Relaxed structures: Fm-3m Au(111) on P63/mmc Ti2AlN(0001)

1 cell of Au(111) on 1 of Ti2AlN(0001), with [01-1] along [11-20]; the film is strained by +2.3% and +2.3% in the plane and −3.1% along its normal. The learned potential PET-MAD placed the film on the substrate, for up to three pairs of terminations. DFT then relaxed up to 6 Å on each side of the interface, with the rest of the substrate held and the rest of the film rigid, and the same atoms of each slab alone.

The interface (Al2Au5N2Ti4), relaxed in r2SCAN+rVV10:
13
Lattice="2.9751 0 0 -1.4876 2.5765 0 0 0 35.84" pbc="T T F"
Al 0.001 1.715 6.56
Ti 1.487 0.858 8.787
N 2.974 0.001 9.959
Ti -0.001 1.718 11.12
Al 1.488 0.859 13.326
Ti -0.002 1.718 15.553
N 2.971 0.002 16.729
Ti 1.483 0.861 17.859
Au -0.015 1.726 20.025
Au -1.484 2.573 22.369
Au 1.506 0.847 24.663
Au 0.021 1.704 26.955
Au -1.468 2.564 29.297

The strained slab of Fm-3m Au(111) alone (Au5), relaxed in r2SCAN+rVV10:
5
Lattice="2.9751 0 0 -1.4876 2.5765 0 0 0 22.4" pbc="T T F"
Au 0.013 1.707 6.625
Au 1.489 2.573 8.925
Au 1.484 0.859 11.199
Au -0.001 1.716 13.491
Au 1.486 2.576 15.832
